Computed properties of Y2CrFeIn (Pmmm)

Y2CrFeIn was derived from Y2Fe2In (Cmmm; itself a constructed crystal) by making a 1 + 1 superlattice of Fe and Cr (100) planes (on the ordered crystal's own axes).

How was it computed?
r2SCAN: meta-GGA DFT (our DFT code), gave the structure
HSE06: hybrid DFT (our DFT code), relaxed for itself
PBEsol: plane-wave DFT (our DFT code), relaxed for itself
PET-OMat-S: machine-learned potential, relaxed for itself

Computing times, on virtual CPUs of a shared AMD EPYC server
Method | k-points | One run
r2SCAN (our DFT code) | 8×7×2 | 73 s on 1 CPU
r2SCAN (GPAW) | 8×7×2 | not given
PBEsol (our DFT code) | 8×7×2 | 53 s on 1 CPU
OFR2 (VASP) | 8×7×2 | not given
r2SCAN (our DFT code, second run) | 8×7×2 | 59 s on 1 CPU
HSE06 (our DFT code) | 8×7×2 | 88 s on 4 CPUs
PET-OMat-S | n/a | under 1 s on 1 CPU
One run is the wall time to compute the 10-atom cell from scratch, at fixed geometry with those k-points, plus any analysis of its bands, orbitals and charges, which differs between methods.

The properties listed below are for a state with no moment on Cr or Fe. HSE06 tends to make a metal's bands too wide and its moments too large, so a GGA is often nearer to measurement. The density of states is a broadened average over interpolated bands, and can be 20% or more from the value at the Fermi level itself.

Where are the atoms?
{"space_group": "Pmmm (No. 47)", "abc_angstrom": [3.463, 4.482, 13.642], "angles": [90, 90, 90], "sites": [["Cr", "2r", 0, 0.5, 0.2937], ["Fe", "2t", 0.5, 0.5, 0.2056], ["Y", "2q", 0, 0, 0.1354], ["Y", "2s", 0.5, 0, 0.3609], ["In", "1g", 0, 0.5, 0.5], ["In", "1f", 0.5, 0.5, 0]]}

What is known of its stability?
At 0 K, PBEsol finds no imaginary vibration at the zone centre. In r2SCAN it is unstable against its elements.

What does the calculation predict?
Property | r2SCAN | HSE06 | PBEsol | PET-OMat-S
Formation energy (eV/atom) | 0.070 | 0.436 | −0.092 | −0.090
Volume per atom (Å³) | 21.18 | 21.01 | 20.48 | 21.67
Bulk modulus (GPa) | n/a | n/a | 85 | 59
Density of states within 0.4 eV of E_F (states/eV per atom) | 0.88 | 0.58 | 0.97 | n/a
Shear modulus (GPa) | n/a | n/a | 39 | 29
Debye temperature from elasticity (K) | n/a | n/a | 298 | 257

It has no band gap in r2SCAN. It has none in HSE06 either.